Relaxed surfaces of Ti5AlIn2 (I4/mcm)

Miller indices refer to the conventional cell with roughly a = 10.5 Å, c = 5.3 Å. A slab's termination, or an adsorbate's site, needn't be the most stable one. Unless it was free, the lattice is the bulk crystal's, which may come from another functional.

A (101) slab (12 Al, 24 In and 60 Ti atoms), relaxed in r2SCAN+rVV10:
96
Lattice="10.7699 0 0 0 11.8598 0 0 0 27.5918" pbc="T T F"
In 1.795 3.203 7.736
Ti 7.717 4.177 7.702
In 7.18 9.132 7.736
Ti 2.332 10.107 7.702
Al 5.274 5.385 7.944
Al 10.659 11.315 7.944
Ti 10.597 5.267 8.13
Ti 5.212 11.197 8.13
Ti 4.573 2.638 8.197
Ti 9.958 8.568 8.197
In 7.164 1.477 8.335
In 1.779 7.406 8.335
Ti 9.915 2.224 8.452
Ti 4.53 8.154 8.452
Ti 2.428 0.685 9.013
Ti 7.813 6.615 9.013
Ti 3.041 5.196 9.55
Ti 8.426 11.125 9.55
Ti 6.104 3.761 10.123
Ti 0.719 9.691 10.123
In 8.934 4.32 10.249
In 3.549 10.25 10.249
Al 0.02 0.48 10.331
Al 5.405 6.41 10.331
Ti 5.382 0.545 10.397
Ti 10.767 6.474 10.397
Ti 0.732 3.168 10.533
Ti 6.117 9.098 10.533
In 3.543 2.708 10.871
In 8.928 8.638 10.871
Ti 8.43 1.67 11.13
Ti 3.045 7.6 11.13
Ti 2.325 0.391 11.94
Ti 7.71 6.321 11.94
In 1.797 5.327 12.283
In 7.182 11.257 12.283
Ti 4.622 4.886 12.505
Ti 10.007 10.816 12.505
Al 10.749 1.592 12.63
Al 5.364 7.522 12.63
Ti 5.368 1.585 12.756
Ti 10.753 7.515 12.756
In 7.211 3.701 12.933
Ti 10.026 4.236 12.92
In 1.826 9.631 12.933
Ti 4.641 10.166 12.92
Ti 2.318 2.782 13.514
Ti 7.703 8.712 13.514
Ti 8.452 1.377 14.078
Ti 3.067 7.307 14.078
In 3.559 0.458 14.659
Ti 6.129 5.853 14.672
In 8.944 6.388 14.659
Ti 0.744 11.783 14.672
Ti 5.402 2.574 14.836
Ti 0.017 8.504 14.836
Al 0.021 2.567 14.962
Al 5.406 8.497 14.962
Ti 0.763 5.203 15.087
Ti 6.148 11.133 15.087
In 3.588 4.762 15.308
In 8.973 10.692 15.308
Ti 8.445 3.768 15.652
Ti 3.06 9.698 15.652
Ti 2.34 2.489 16.462
Ti 7.725 8.419 16.462
In 7.227 1.451 16.721
In 1.842 7.381 16.721
Ti 10.038 0.991 17.058
Ti 4.653 6.921 17.058
Ti 5.388 3.615 17.195
Ti 0.003 9.545 17.195
Al 10.75 3.679 17.261
In 7.221 5.769 17.343
Al 5.365 9.609 17.261
In 1.836 11.699 17.343
Ti 4.666 0.398 17.468
Ti 10.051 6.328 17.468
Ti 2.344 4.894 18.041
Ti 7.729 10.823 18.041
Ti 8.342 3.474 18.579
Ti 2.957 9.404 18.579
Ti 0.855 1.935 19.14
Ti 6.24 7.865 19.14
In 3.606 2.683 19.257
In 8.991 8.613 19.257
Ti 6.197 1.521 19.395
Ti 0.812 7.451 19.395
Ti 5.558 4.822 19.462
Ti 0.173 10.752 19.462
Al 0.111 4.704 19.647
Al 5.496 10.634 19.647
In 8.974 0.957 19.856
Ti 8.437 5.912 19.89
In 3.589 6.887 19.856
Ti 3.052 11.842 19.89

A (111) slab (12 Al, 24 In and 60 Ti atoms, net moment 2.3 μB), relaxed in r2SCAN+rVV10:
96
Lattice="11.8598 0 0 2.0796 11.6761 0 0 0 27.1796" pbc="T T F"
In 3.685 4.588 7.386
In 11.105 4.317 7.99
Al 0.548 0.54 8.196
Al 7.668 6.395 8.247
Ti 7.147 9.134 8.224
Ti 5.257 11.26 8.151
Ti 6.3 3.927 8.338
Ti 1.45 6.208 8.319
Ti 11.898 11.097 8.381
Ti 6.643 0.545 8.452
In 8.773 2.284 8.518
Ti 1.71 3.047 8.78
Ti 4.977 6.858 8.769
Ti 10.403 7.007 8.759
Ti 2.75 9.525 8.807
In 4.306 1.979 9.247
In 9.645 9.685 9.362
Ti 9.143 4.788 10.048
Ti 11.212 2.323 10.078
In 5.191 9.335 10.238
Ti 3.85 4.654 10.32
Ti 12.248 8.785 10.256
Al 6.531 5.466 10.449
Ti 7.434 11.202 10.418
Ti 2.159 0.36 10.537
Ti 12.357 5.388 10.494
Al 13.504 11.298 10.453
Ti 7.662 7.924 10.627
Ti 8.726 0.232 10.743
Ti 6.661 2.689 10.743
In 2.709 7.22 10.707
In 1.647 3.027 11.61
In 10.242 6.943 11.588
In 9.135 2.683 12.172
Ti 5.221 7.196 12.176
Ti 3.106 9.703 12.173
Ti 4.204 2.074 12.353
Ti 9.717 9.604 12.418
Al 5.452 4.502 12.538
Al 12.343 10.39 12.52
Ti 11.294 4.498 12.633
Ti 6.41 10.324 12.607
Ti 11.497 1.169 12.704
Ti 8.079 5.285 12.69
In 6.526 0.504 12.81
Ti 2.805 5.24 12.97
Ti 12.619 7.678 12.976
In 2.198 0.253 13.55
In 7.583 7.939 13.629
Ti 9.021 0.514 14.203
Ti 6.975 2.952 14.21
In 3.255 7.688 14.369
Ti 1.702 2.907 14.489
Ti 10.346 3.695 14.547
Ti 10.143 7.023 14.475
Al 4.328 3.691 14.641
Ti 5.45 9.544 14.573
Al 11.377 9.479 14.66
Ti 5.576 6.119 14.826
Ti 2.142 10.264 14.762
Ti 4.559 0.996 15.004
In 12.505 5.509 15.007
Ti 8.754 10.166 15.006
In 11.398 1.249 15.592
In 8.133 5.166 15.569
Ti 3.12 5.503 16.436
Ti 12.914 7.96 16.437
In 7.071 0.972 16.472
Ti 2.118 0.268 16.553
Ti 7.621 7.832 16.643
Al 3.249 2.726 16.73
Ti 9.283 2.804 16.686
Al 10.215 8.571 16.726
Ti 4.425 8.666 16.762
Ti 5.931 3.538 16.86
In 6.669 10.533 16.941
Ti 11.472 11.083 16.923
Ti 0.637 3.404 17.132
Ti 10.428 5.869 17.102
In 2.215 10.184 17.818
In 5.475 6.213 17.933
Ti 11.237 1.185 18.42
Ti 4.804 1.334 18.411
Ti 8.07 5.145 18.4
Ti 9.109 10.343 18.372
In 12.867 5.908 18.661
Ti 3.138 7.648 18.727
Ti 3.48 4.265 18.842
Ti 11.822 8.771 18.798
Al 2.112 1.797 18.932
Ti 8.33 1.984 18.861
Al 9.232 7.653 18.984
Ti 6.603 8.608 19.029
Ti 4.713 10.734 18.956
In 10.535 3.875 19.19
In 6.095 3.605 19.794

A (111) slab (12 Al, 24 In and 60 Ti atoms, net moment 2.4 μB), relaxed in r2SCAN+rVV10 with the first 36 atoms held:
96
Lattice="11.8598 0 0 2.0796 11.6761 0 0 0 26.5683" pbc="T T F"
In 2.207 0.22 10.899
In 7.573 7.972 10.899
Ti 9.089 0.544 11.51
Ti 7.019 3.014 11.51
In 3.247 7.687 11.581
Ti 1.721 2.902 11.779
Ti 10.128 7.024 11.779
Al 4.37 3.661 11.938
Ti 10.3 3.661 11.938
Ti 5.41 9.499 11.938
Al 11.34 9.499 11.938
Ti 5.582 6.135 12.098
Ti 2.129 10.257 12.098
In 12.463 5.473 12.296
Ti 4.542 0.94 12.367
Ti 8.691 10.145 12.367
In 11.423 1.263 12.978
In 8.137 5.187 12.978
Ti 3.159 5.511 13.59
Ti 12.949 7.982 13.59
In 7.097 0.978 13.661
Ti 2.119 0.315 13.859
Ti 7.651 7.869 13.859
Al 3.33 2.79 14.018
Ti 9.26 2.79 14.018
Ti 4.37 8.628 14.018
Al 10.3 8.628 14.018
Ti 5.979 3.548 14.178
Ti 11.512 11.102 14.178
Ti 0.682 3.436 14.447
Ti 10.472 5.907 14.447
In 6.533 10.44 14.376
In 5.494 6.23 15.058
In 2.207 10.154 15.058
Ti 4.939 1.273 15.67
Ti 9.089 10.478 15.67
In 5.181 9.307 7.36
Ti 11.002 2.385 7.549
Ti 9.168 4.576 7.549
Al 6.517 5.503 7.589
Al 13.53 11.289 7.589
Ti 3.874 4.448 7.784
Ti 12.028 8.872 7.784
Ti 7.432 11.193 7.753
Ti 12.485 5.491 7.859
In 2.756 7.275 7.93
Ti 2.343 0.311 8.087
Ti 7.687 8.09 8.087
Ti 8.809 0.161 8.222
Ti 6.593 2.806 8.222
In 1.634 2.982 8.732
In 10.192 6.924 8.732
Ti 5.265 7.287 9.417
Ti 3.207 9.744 9.417
Ti 4.228 2.086 9.646
In 9.088 2.645 9.584
Ti 9.765 9.635 9.646
Al 5.478 4.598 9.844
Al 12.457 10.424 9.844
Ti 11.328 4.521 9.852
Ti 6.444 10.364 9.861
Ti 11.51 1.186 9.953
Ti 8.076 5.286 9.953
In 6.543 0.514 10.156
Ti 2.785 5.198 10.175
Ti 12.575 7.669 10.175
In 1.177 5.953 15.821
Ti 11.47 1.138 16.016
Ti 8.022 5.255 16.016
Al 2.229 1.884 16.122
Ti 8.217 1.916 16.134
Al 9.215 7.702 16.122
Ti 3.374 7.793 16.107
Ti 3.48 4.372 16.263
Ti 11.884 8.497 16.263
In 10.458 3.793 16.383
Ti 6.643 8.38 16.54
Ti 4.525 10.909 16.54
In 6.039 3.444 17.227
In 11.419 11.18 17.227
Ti 1.104 3.7 17.774
Ti 10.806 6.277 17.774
Ti 5.472 6.172 17.87
Ti 2.146 10.143 17.87
In 7.047 10.87 17.907
Ti 7.113 0.991 18.215
Ti 3.862 1.865 18.194
Ti 2.433 7.005 18.212
Ti 9.483 9.313 18.194
Al 1.179 0.974 18.373
Ti 10.387 1.847 18.42
Ti 8.53 4.064 18.42
Al 8.135 6.828 18.373
In 4.653 8.864 18.571
In 3.516 4.52 19.215
In 12.036 8.507 19.215

A (001) slab (12 Al, 24 In and 60 Ti atoms), relaxed in r2SCAN+rVV10:
96
Lattice="10.7699 0 0 0 10.7699 0 0 0 29.5987" pbc="T T F"
Al 5.385 5.385 7.276
Ti 5.385 0 7.383
In 8.97 3.646 8.417
In 1.8 7.124 8.417
In 3.552 1.823 8.477
In 7.218 8.947 8.477
Ti 8.26 0.854 8.749
Ti 6.175 2.982 8.703
Ti 3.058 4.584 8.722
Ti 7.712 6.186 8.722
Ti 4.595 7.788 8.703
Ti 2.51 9.916 8.749
Ti 0.782 2.447 8.752
Ti 9.988 8.323 8.752
Al 0 0 9.576
Ti 5.385 0 9.801
Ti 0 5.385 9.779
Al 5.385 5.385 9.811
Ti 2.341 0.755 11.017
Ti 10.02 2.346 10.973
Ti 7.731 4.634 11.028
Ti 3.039 6.136 11.028
Ti 0.749 8.424 10.973
Ti 8.429 10.015 11.017
Ti 4.602 3.051 11.061
Ti 6.168 7.719 11.061
In 7.18 1.831 11.194
In 1.799 3.596 11.152
In 8.971 7.174 11.152
In 3.59 8.939 11.194
Al 0 0 12.215
Al 5.385 5.385 12.321
Ti 5.385 0 12.373
Ti 0 5.385 12.362
In 3.565 1.816 13.546
In 8.94 3.555 13.511
In 1.83 7.215 13.511
In 7.205 8.954 13.546
Ti 8.442 0.743 13.574
Ti 0.749 2.324 13.558
Ti 6.123 3.055 13.616
Ti 3.058 4.635 13.588
Ti 7.712 6.135 13.588
Ti 4.647 7.715 13.616
Ti 10.021 8.446 13.558
Ti 2.328 10.027 13.574
Al 0 0 14.761
Ti 5.385 0 14.839
Ti 0 5.385 14.76
Al 5.385 5.385 14.837
Ti 2.327 0.75 16.011
Ti 10.032 2.33 15.983
Ti 4.636 3.061 16.041
Ti 7.713 4.642 16.025
Ti 3.057 6.128 16.025
Ti 6.134 7.709 16.041
Ti 0.738 8.44 15.983
Ti 8.443 10.02 16.011
In 7.215 1.83 16.088
In 1.82 3.569 16.053
In 8.95 7.201 16.053
In 3.555 8.94 16.088
Ti 5.385 0 17.237
Ti 0 5.385 17.226
Al 0 0 17.278
Al 5.385 5.385 17.384
In 3.586 1.789 18.447
In 8.975 3.553 18.405
In 1.795 7.217 18.405
In 7.184 8.981 18.447
Ti 0.783 2.334 18.538
Ti 9.986 8.436 18.538
Ti 8.424 0.75 18.571
Ti 6.135 3.039 18.626
Ti 3.044 4.63 18.582
Ti 7.726 6.139 18.582
Ti 4.635 7.731 18.626
Ti 2.346 10.02 18.571
Al 0 0 19.788
Ti 5.385 0 19.82
Ti 0 5.385 19.797
Al 5.385 5.385 20.024
Ti 4.604 2.938 20.847
Ti 6.166 7.832 20.847
Ti 2.327 0.802 20.877
Ti 9.98 2.403 20.895
Ti 7.895 4.53 20.85
Ti 2.875 6.24 20.85
Ti 0.79 8.367 20.895
Ti 8.443 9.968 20.877
In 1.834 3.562 21.122
In 8.936 7.208 21.122
In 7.185 1.738 21.183
In 3.585 9.032 21.183
Ti 0 5.385 22.215
Al 0 0 22.323

A (112) slab (20 Al, 40 In and 100 Ti atoms), relaxed in r2SCAN+rVV10:
160
Lattice="15.231 0 0 0 16.0202 0 0 0 26.504" pbc="T T F"
Ti 3.808 2.869 7.498
Ti 3.808 10.879 7.498
Ti 2.34 7.021 7.934
Ti 5.275 7.021 7.934
In 11.423 7.08 7.857
Ti 2.34 15.031 7.934
Ti 5.275 15.031 7.934
In 11.423 15.09 7.857
Al 0.026 0.441 8.312
Al 7.59 0.441 8.312
In 1.343 4.297 8.329
In 6.273 4.297 8.329
Ti 8.669 5.93 8.282
Ti 14.178 5.93 8.282
Al 0.026 8.451 8.312
Al 7.59 8.451 8.312
In 1.343 12.307 8.329
In 6.273 12.307 8.329
Ti 8.669 13.941 8.282
Ti 14.178 13.941 8.282
In 11.423 1.954 9.196
Ti 8.67 2.959 9.169
Ti 14.177 2.959 9.169
In 11.423 9.964 9.196
Ti 8.67 10.969 9.169
Ti 14.177 10.969 9.169
Ti 2.223 1.756 9.375
Ti 5.393 1.756 9.375
Ti 2.223 9.766 9.375
Ti 5.393 9.766 9.375
Ti 3.808 4.698 9.606
Ti 11.423 4.78 9.554
Ti 3.808 12.708 9.606
Ti 11.423 12.79 9.554
Ti 9.768 7.734 10.054
Ti 13.078 7.734 10.054
Ti 9.768 15.744 10.054
Ti 13.078 15.744 10.054
Ti 1.103 6.658 10.268
Ti 6.513 6.658 10.268
In 3.808 7.564 10.281
Ti 1.103 14.668 10.268
Ti 6.513 14.668 10.268
In 3.808 15.574 10.281
Al 0.023 1.117 10.83
Al 7.592 1.117 10.83
Al 0.023 9.127 10.83
Al 7.592 9.127 10.83
In 8.897 5.18 10.985
In 13.95 5.18 10.985
In 8.897 13.19 10.985
In 13.95 13.19 10.985
Ti 1.106 3.603 11.364
Ti 6.51 3.603 11.364
Ti 1.106 11.614 11.364
Ti 6.51 11.614 11.364
Ti 9.786 2.579 11.668
Ti 13.061 2.579 11.668
In 3.808 2.72 11.671
Ti 9.786 10.589 11.668
Ti 13.061 10.589 11.668
In 3.808 10.73 11.671
Ti 11.423 5.57 12.106
Ti 11.423 13.58 12.106
Ti 3.808 5.524 12.159
Ti 3.808 13.534 12.159
In 11.423 0.391 12.474
Ti 2.156 0.5 12.454
Ti 5.459 0.5 12.454
In 11.423 8.401 12.474
Ti 2.156 8.51 12.454
Ti 5.459 8.51 12.454
Ti 8.74 7.484 12.738
Ti 14.106 7.484 12.738
Ti 8.74 15.494 12.738
Ti 14.106 15.494 12.738
Al 7.649 1.924 13.252
Al 15.198 1.924 13.252
In 1.212 5.929 13.252
In 6.404 5.929 13.252
Al 7.649 9.935 13.252
Al 15.198 9.935 13.252
In 1.212 13.94 13.252
In 6.404 13.94 13.252
Ti 8.74 4.375 13.766
Ti 14.106 4.375 13.766
Ti 8.74 12.385 13.766
Ti 14.106 12.385 13.766
Ti 2.156 3.349 14.05
Ti 5.459 3.349 14.05
In 11.423 3.458 14.03
Ti 2.156 11.359 14.05
Ti 5.459 11.359 14.05
In 11.423 11.468 14.03
Ti 3.808 6.335 14.345
Ti 3.808 14.345 14.345
Ti 11.423 6.289 14.398
Ti 11.423 14.299 14.398
In 3.808 1.129 14.833
Ti 9.786 1.27 14.836
Ti 13.061 1.27 14.836
In 3.808 9.139 14.833
Ti 9.786 9.28 14.836
Ti 13.061 9.28 14.836
Ti 1.106 0.245 15.14
Ti 6.51 0.245 15.14
Ti 1.106 8.255 15.14
Ti 6.51 8.255 15.14
In 8.897 6.679 15.519
In 13.95 6.679 15.519
In 8.897 14.689 15.519
In 13.95 14.689 15.519
Al 0.023 2.732 15.673
Al 7.592 2.732 15.673
Al 0.023 10.742 15.673
Al 7.592 10.742 15.673
In 3.808 4.295 16.223
Ti 1.103 5.201 16.236
Ti 6.513 5.201 16.236
In 3.808 12.305 16.223
Ti 1.103 13.211 16.236
Ti 6.513 13.211 16.236
Ti 9.768 4.125 16.45
Ti 13.078 4.125 16.45
Ti 9.768 12.135 16.45
Ti 13.078 12.135 16.45
Ti 3.808 7.161 16.898
Ti 3.808 15.171 16.898
Ti 11.423 7.079 16.95
Ti 11.423 15.089 16.95
Ti 2.223 2.093 17.129
Ti 5.393 2.093 17.129
Ti 2.223 10.103 17.129
Ti 5.393 10.103 17.129
Ti 8.67 0.89 17.335
Ti 14.177 0.89 17.335
In 11.423 1.895 17.308
Ti 8.67 8.9 17.335
Ti 14.177 8.9 17.335
In 11.423 9.905 17.308
Al 0.026 3.408 18.192
Al 7.59 3.408 18.192
Ti 8.669 5.928 18.222
Ti 14.178 5.928 18.222
In 1.343 7.562 18.175
In 6.273 7.562 18.175
Al 0.026 11.418 18.192
Al 7.59 11.418 18.192
Ti 8.669 13.939 18.222
Ti 14.178 13.939 18.222
In 1.343 15.572 18.175
In 6.273 15.572 18.175
Ti 2.34 4.838 18.57
Ti 5.275 4.838 18.57
In 11.423 4.779 18.647
Ti 2.34 12.848 18.57
Ti 5.275 12.848 18.57
In 11.423 12.789 18.647
Ti 3.808 0.98 19.006
Ti 3.808 8.99 19.006

A (112) slab (20 Al, 40 In and 100 Ti atoms), relaxed in r2SCAN+rVV10:
160
Lattice="15.231 0 0 0 16.0202 0 0 0 27.5031" pbc="T T F"
Al 7.543 1.232 7.69
Ti 6.508 6.67 7.673
Al 7.543 9.242 7.69
Ti 6.508 14.68 7.673
In 8.963 5.109 7.818
In 8.963 13.119 7.818
Ti 6.513 3.763 8.509
Ti 6.513 11.773 8.509
In 3.812 2.655 8.616
In 3.812 10.665 8.616
Ti 9.828 2.563 8.87
Ti 9.828 10.573 8.87
Ti 12.938 2.602 8.978
Ti 12.938 10.612 8.978
Ti 11.541 5.36 9.072
Ti 4.008 5.503 9.061
Ti 11.541 13.37 9.072
Ti 4.008 13.513 9.061
In 11.427 0.221 9.219
In 11.427 8.231 9.219
Ti 2.439 0.296 9.504
Ti 5.367 0.36 9.461
Ti 8.689 7.489 9.513
Ti 2.439 8.306 9.504
Ti 5.367 8.37 9.461
Ti 8.689 15.499 9.513
Ti 14.113 7.401 9.889
Ti 14.113 15.411 9.889
Al 0.139 1.902 9.958
In 1.275 5.795 10.026
Al 0.139 9.912 9.958
In 1.275 13.805 10.026
Al 7.554 1.876 10.169
Al 7.554 9.886 10.169
In 6.451 5.946 10.432
In 6.451 13.956 10.432
Ti 8.774 4.323 10.678
Ti 8.774 12.333 10.678
Ti 14.079 4.451 10.756
Ti 14.079 12.461 10.756
Ti 2.263 3.342 11.071
Ti 5.396 3.403 11.081
Ti 2.263 11.352 11.071
Ti 5.396 11.414 11.081
In 11.425 3.487 11.18
In 11.425 11.497 11.18
Ti 3.798 6.285 11.437
Ti 11.479 6.315 11.36
Ti 3.798 14.295 11.437
Ti 11.479 14.325 11.36
Ti 9.784 1.227 11.628
Ti 13.092 1.201 11.615
Ti 9.784 9.237 11.628
Ti 13.092 9.211 11.615
Ti 1.139 0.215 11.924
In 3.847 1.118 11.851
Ti 1.139 8.225 11.924
In 3.847 9.128 11.851
Ti 6.524 0.241 12.182
Ti 6.524 8.251 12.182
In 8.87 6.677 12.442
In 8.87 14.687 12.442
Al 7.616 2.72 12.546
Al 15.224 2.662 12.498
Al 7.616 10.73 12.546
Al 15.224 10.672 12.498
In 14.039 6.721 12.7
In 14.039 14.731 12.7
Ti 1.123 5.095 13.02
Ti 1.123 13.105 13.02
Ti 6.509 5.175 13.195
Ti 6.509 13.185 13.195
Ti 9.765 4.158 13.422
Ti 9.765 12.168 13.422
Ti 13.101 4.146 13.451
In 3.809 4.26 13.469
Ti 13.101 12.157 13.451
In 3.809 12.27 13.469
Ti 11.425 7.096 13.684
Ti 11.425 15.106 13.684
Ti 3.806 7.073 13.819
Ti 3.806 15.083 13.819
In 11.422 1.898 14.034
In 11.422 9.908 14.034
Ti 2.13 2.012 14.052
Ti 5.466 2 14.081
Ti 2.13 10.022 14.052
Ti 5.466 10.011 14.081
Ti 8.722 0.983 14.308
Ti 8.722 8.993 14.308
Ti 14.108 1.063 14.483
Ti 14.108 9.073 14.483
In 1.192 7.447 14.803
In 1.192 15.457 14.803
Al 7.615 3.438 14.957
Al 0.007 3.496 15.005
Al 7.615 11.448 14.957
Al 0.007 11.506 15.005
In 6.361 7.491 15.062
In 6.361 15.501 15.062
Ti 8.707 5.918 15.321
Ti 8.707 13.928 15.321
Ti 14.092 5.943 15.579
Ti 14.092 13.953 15.579
In 11.384 5.04 15.652
In 11.384 13.05 15.652
Ti 5.447 4.931 15.875
Ti 2.139 4.957 15.888
Ti 5.447 12.941 15.875
Ti 2.139 12.967 15.888
Ti 3.752 7.854 16.143
Ti 11.433 7.883 16.066
Ti 3.752 15.864 16.143
Ti 11.433 15.893 16.066
In 3.806 2.671 16.323
In 3.806 10.681 16.323
Ti 9.835 2.755 16.422
Ti 12.968 2.816 16.432
Ti 9.835 10.765 16.422
Ti 12.968 10.826 16.432
Ti 1.152 1.707 16.747
Ti 1.152 9.717 16.747
Ti 6.457 1.835 16.825
Ti 6.457 9.845 16.825
In 8.78 0.212 17.071
In 8.78 8.222 17.071
Al 7.677 4.282 17.334
Al 7.677 12.292 17.334
In 13.956 0.363 17.477
Al 15.092 4.256 17.545
In 13.956 8.373 17.477
Al 15.092 12.266 17.545
Ti 1.118 6.768 17.614
Ti 1.118 14.778 17.614
Ti 9.864 5.798 18.042
Ti 12.792 5.862 17.999
Ti 6.542 6.679 17.99
Ti 9.864 13.809 18.042
Ti 12.792 13.872 17.999
Ti 6.542 14.689 17.99
In 3.804 5.937 18.284
In 3.804 13.948 18.284
Ti 11.223 0.655 18.442
Ti 3.69 0.799 18.432
Ti 11.223 8.665 18.442
Ti 3.69 8.809 18.432
Ti 2.293 3.556 18.525
Ti 2.293 11.567 18.525
Ti 5.403 3.595 18.633
Ti 5.403 11.605 18.633
In 11.419 3.503 18.888
In 11.419 11.513 18.888
Ti 8.718 2.395 18.994
Ti 8.718 10.406 18.994
In 6.268 1.049 19.685
In 6.268 9.059 19.685
Al 7.688 4.926 19.813
Ti 8.723 7.499 19.83
Al 7.688 12.936 19.813
Ti 8.723 15.509 19.83
